Relaxed surfaces of KGeAsAl2 (P2/m)

Miller indices refer to the conventional cell with roughly a = 7.2 Å, b = 4.1 Å, c = 8.1 Å, beta = 90.2°. A slab's termination, or an adsorbate's site, needn't be the most stable one. Unless it was free, the lattice is the bulk crystal's, which may come from another functional.

A (001) slab (16 Al, 8 As, 8 Ge and 8 K atoms), relaxed in r2SCAN+rVV10:
40
Lattice="7.1466 0 0 0 8.2796 0 0 0 31.7917" pbc="T T F"
K 7.124 0.204 8.076
K 3.641 6.028 8.079
Ge 2.369 4.084 10.091
Ge 2.418 8.278 10.084
As 5.958 2.113 10.189
As 5.999 6.221 10.162
Al 1.262 6.179 10.844
Al 1.223 2.057 10.86
Al 4.756 0.026 10.97
Al 4.722 4.149 10.961
Al 2.388 4.132 12.698
Al 2.387 8.263 12.71
Al 5.89 2.077 12.81
Al 5.881 6.219 12.819
As 1.156 2.055 13.503
As 1.145 6.206 13.5
Ge 4.733 0.006 13.57
Ge 4.737 4.149 13.567
K 3.552 2.076 15.894
K 7.126 4.133 15.892
K 3.542 6.216 15.897
K 7.114 8.272 15.9
Ge 2.356 0.009 18.225
Ge 2.36 4.146 18.222
As 5.949 2.066 18.291
As 5.938 6.195 18.289
Al 1.212 2.079 18.973
Al 1.204 6.217 18.982
Al 4.707 4.123 19.081
Al 4.706 8.272 19.094
Al 2.372 0.009 20.831
Al 2.337 4.166 20.821
Al 5.831 2.039 20.948
Al 5.87 6.197 20.932
As 1.095 2.081 21.63
As 1.136 6.253 21.602
Ge 4.675 4.138 21.708
Ge 4.724 8.224 21.701
K 3.453 1.889 23.713
K 7.116 4.344 23.716

A (001) slab (8 Al, 4 As, 4 Ge and 4 K atoms), relaxed in r2SCAN+rVV10 with the first 6 atoms held:
20
Lattice="4.1398 0 0 0 7.1466 0 0 0 29.4623" pbc="T T F"
Al 0 2.386 12.709
Al 2.07 5.885 12.811
As 2.07 1.147 13.508
Ge 0 4.737 13.566
K 2.07 3.547 15.896
K 0 7.12 15.896
K 2.07 3.595 7.885
K 0 7.122 7.85
Ge 0 2.377 10.096
As 2.07 5.971 10.158
Al 2.07 1.233 10.888
Al 0 4.727 10.988
Ge 0 2.353 18.167
As 2.07 5.947 18.17
Al 2.07 1.177 19.021
Al 0 4.725 19.079
Al 0 2.281 20.829
Al 2.07 5.832 20.89
As 2.07 1.067 21.589
Ge 0 4.648 21.682

A (11-1) slab (16 Al, 8 As, 8 Ge and 8 K atoms), relaxed in r2SCAN+rVV10:
40
Lattice="8.259 0 0 -2.098 8.8659 0 0 0 27.3266" pbc="T T F"
Al 2.037 4.829 8.172
Al 6.142 4.942 8.263
K 6.133 8.807 8.438
Ge 4.074 6.189 8.494
K 2.026 8.811 8.503
As -0.033 6.151 8.596
Ge 2.031 2.513 8.789
As 6.187 2.645 8.887
Al 4.048 3.724 9.743
Al 0.04 3.635 9.847
Al 4.068 6.448 11.02
Al -0.016 6.367 11.15
As 6.138 7.588 11.827
Ge 2.034 7.653 11.792
K 2.049 1.399 11.958
K 6.187 1.413 12.001
As 4.119 4.114 12.236
Ge -0.016 4.046 12.292
Al 2.025 5.321 12.961
Al 6.2 5.24 13.05
Al 1.995 7.952 14.276
Al 6.17 7.87 14.365
Ge 2.05 0.28 15.035
As 6.174 0.212 15.091
K 4.106 2.913 15.325
K -0.015 2.927 15.369
Ge 6.161 5.539 15.534
As 2.057 5.604 15.499
Al -0.048 6.825 16.177
Al 4.127 6.744 16.307
Al 1.993 0.691 17.48
Al 6.245 0.602 17.584
As 4.106 1.681 18.439
Ge 0.003 1.813 18.537
As -0.031 7.041 18.73
K 6.169 4.381 18.824
Ge 4.12 7.003 18.832
K 2.062 4.385 18.889
Al 2.053 8.25 19.064
Al 6.158 8.362 19.155

A (201) slab (16 Al, 8 As, 8 Ge and 8 K atoms), relaxed in r2SCAN+rVV10:
40
Lattice="4.1398 0 0 0 17.7568 0 0 0 27.1852" pbc="T T F"
Al 0 3.413 8.184
Al 2.07 12.337 8.186
K 2.07 16.195 8.343
As 2.07 4.744 8.53
K 0 7.394 8.49
Ge 0 13.573 8.497
Ge 0 1.095 8.708
As 2.07 10.012 8.801
Al 2.07 2.163 9.676
Al 0 11.146 9.762
Al 0 13.772 11.038
Al 2.07 5.05 11.059
Ge 0 6.227 11.754
As 2.07 15.035 11.77
K 0 17.706 11.86
K 2.07 8.851 11.959
As 2.07 2.657 12.131
Ge 0 11.478 12.237
Al 0 3.894 12.918
Al 2.07 12.648 12.928
Al 0 6.434 14.267
Al 2.07 15.436 14.258
Ge 0 16.606 14.948
As 2.07 7.67 15.055
K 2.07 1.477 15.227
K 0 10.378 15.325
Ge 0 4.1 15.431
As 2.07 13.048 15.415
Al 2.07 5.277 16.126
Al 0 14.312 16.148
Al 0 16.938 17.423
Al 2.07 8.164 17.509
As 2.07 0.315 18.384
Ge 0 9.232 18.478
K 0 2.933 18.695
As 2.07 5.583 18.655
Ge 0 14.511 18.688
K 2.07 11.889 18.842
Al 0 6.914 19.001
Al 2.07 15.747 18.999

A (101) slab (24 Al, 12 As, 12 Ge and 12 K atoms), relaxed in r2SCAN+rVV10:
60
Lattice="8.2796 0 0 0 10.8315 0 0 0 31.6246" pbc="T T F"
K 6.21 8.102 7.678
Ge 0.009 5.817 8.405
Ge 4.131 5.817 8.405
Al 6.21 4.533 8.5
Al 2.07 4.56 8.466
As 2.07 2.499 9.719
As 6.21 2.455 9.735
Al 4.145 3.854 10.307
Al 8.274 3.854 10.307
K 0.048 10.761 10.407
K 4.091 10.761 10.407
Al 0.008 6.771 10.757
Al 4.132 6.771 10.757
As 2.07 8.196 11.127
As 6.21 8.22 11.099
Ge 0.001 4.916 12.564
Ge 4.139 4.916 12.564
Al 2.07 6.238 12.892
Al 6.21 6.223 12.883
K 6.21 2.343 13.126
K 2.07 2.357 13.138
Al 2.07 9.291 13.404
Al 6.21 9.318 13.393
Ge 0.006 10.634 13.756
Ge 4.133 10.634 13.756
As 6.21 7.332 15.125
As 2.07 7.315 15.156
Al 0.003 8.734 15.531
Al 4.137 8.734 15.531
K 0 4.733 15.812
K 4.14 4.733 15.812
Al 4.143 0.732 16.094
Al 8.276 0.732 16.094
As 2.07 2.134 16.499
As 6.21 2.151 16.469
Ge 4.146 9.663 17.869
Ge 8.273 9.663 17.869
Al 2.07 0.148 18.232
Al 6.21 0.174 18.221
K 2.07 7.123 18.498
K 6.21 7.109 18.486
Al 2.07 3.242 18.741
Al 6.21 3.227 18.732
Ge -0.001 4.549 19.061
Ge 4.14 4.549 19.061
As 2.07 1.245 20.526
As 6.21 1.27 20.497
Al 4.148 2.695 20.867
Al 8.272 2.695 20.867
K 4.188 9.536 21.218
K 8.231 9.536 21.218
Al 0.005 5.612 21.318
Al 4.135 5.612 21.318
As 2.07 7.011 21.89
As 6.21 6.967 21.906
Al 2.07 4.932 23.124
Ge 4.149 3.648 23.219
Ge 8.271 3.648 23.219
Al 6.21 4.906 23.158
K 2.07 1.363 23.946
